Relaxed surfaces of KYPt4 (R-3m)

Miller indices refer to the conventional cell with roughly a = 5.4 Å, c = 26.6 Å. A slab's termination, or an adsorbate's site, needn't be the most stable one. Unless it was free, the lattice is the bulk crystal's, which may come from another functional.

A (0001) slab with KPt3Y beyond the crystal's formula (K4Pt15Y4), relaxed in PBEsol:
23
Lattice="5.423 0 0 -2.7115 4.6964 0 0 0 32.4839" pbc="T T F"
K 0 0 7.613
Pt 2.711 0.038 9.766
Pt 1.389 2.329 9.766
Pt 4.034 2.329 9.766
Y 0 0 11.121
Pt 0 3.131 11.829
Y 2.711 1.565 12.49
Pt 0 1.53 13.903
Pt -1.387 3.931 13.903
Pt 1.387 3.931 13.903
K 2.711 1.565 15.828
Pt 0 0 16.242
K 0 3.131 16.656
Pt 1.325 0.765 18.581
Pt 4.098 0.765 18.581
Pt 2.711 3.167 18.581
Y 0 3.131 19.994
Pt 2.711 1.565 20.655
Y 0 0 21.363
Pt -1.323 2.367 22.718
Pt 1.323 2.367 22.718
Pt 0 4.659 22.718
K 0 0 24.87

A (0001) slab with K4 beyond the crystal's formula (K8Pt16Y4), relaxed in PBEsol:
28
Lattice="5.423 0 0 0 9.3928 0 0 0 25.2582" pbc="T T F"
K 2.711 4.815 7.323
K 0 9.226 7.254
Pt 2.711 7.819 8.35
K 2.711 1.609 8.533
K 0 6.183 8.558
Pt 2.711 6.277 10.546
Pt 1.379 8.608 10.547
Pt 4.044 8.608 10.547
Pt 0 1.611 10.573
Pt 1.323 3.878 10.573
Pt 4.1 3.878 10.573
Y 0 6.265 11.935
Y 2.711 1.561 11.959
Pt 0 0 12.629
Pt 2.711 4.696 12.629
Y 0 3.128 13.323
Y 2.711 7.832 13.299
Pt 1.379 0.784 14.711
Pt 4.044 0.784 14.711
Pt 2.711 3.115 14.712
Pt 1.323 5.515 14.686
Pt 4.1 5.515 14.686
Pt 0 7.782 14.685
K 0 3.209 16.701
K 2.711 7.784 16.725
Pt 2.711 1.574 16.908
K 2.711 4.578 17.936
K 0 0.166 18.004

A (0001) slab with K2Pt beyond the crystal's formula (K4Pt9Y2), relaxed in PBEsol:
15
Lattice="5.423 0 0 -2.7115 4.6964 0 0 0 25.2582" pbc="T T F"
K 0 0 7.268
Pt 0 3.131 8.373
K 2.711 1.565 8.457
Pt 0 1.592 10.567
Pt -1.333 3.9 10.567
Pt 1.333 3.9 10.567
Y 2.711 1.565 11.945
Pt 0 0 12.629
Y 0 3.131 13.314
Pt 1.379 0.796 14.691
Pt 4.044 0.796 14.691
Pt 2.711 3.104 14.691
K 0 3.131 16.801
Pt 2.711 1.565 16.885
K 0 0 17.99

A (0001) slab with K3Pt3Y beyond the crystal's formula (K6Pt15Y4), relaxed in PBEsol:
25
Lattice="5.423 0 0 -2.7115 4.6964 0 0 0 34.1323" pbc="T T F"
K 0 0 7.53
K 2.711 1.565 8.639
Pt 0 1.607 10.566
Pt -1.32 3.893 10.566
Pt 1.32 3.893 10.566
Y 2.711 1.565 11.985
Pt 0 0 12.636
Y 0 3.131 13.332
Pt 1.387 0.801 14.718
Pt 4.036 0.801 14.718
Pt 2.711 3.095 14.718
K 0 3.131 16.661
Pt 2.711 1.565 17.066
K 0 0 17.471
Pt 2.711 0.036 19.414
Pt 1.387 2.33 19.414
Pt 4.036 2.33 19.414
Y 0 0 20.8
Pt 0 3.131 21.497
Y 2.711 1.565 22.148
Pt 0 1.524 23.567
Pt -1.392 3.935 23.567
Pt 1.392 3.935 23.567
K 2.711 1.565 25.494
K 0 3.131 26.602
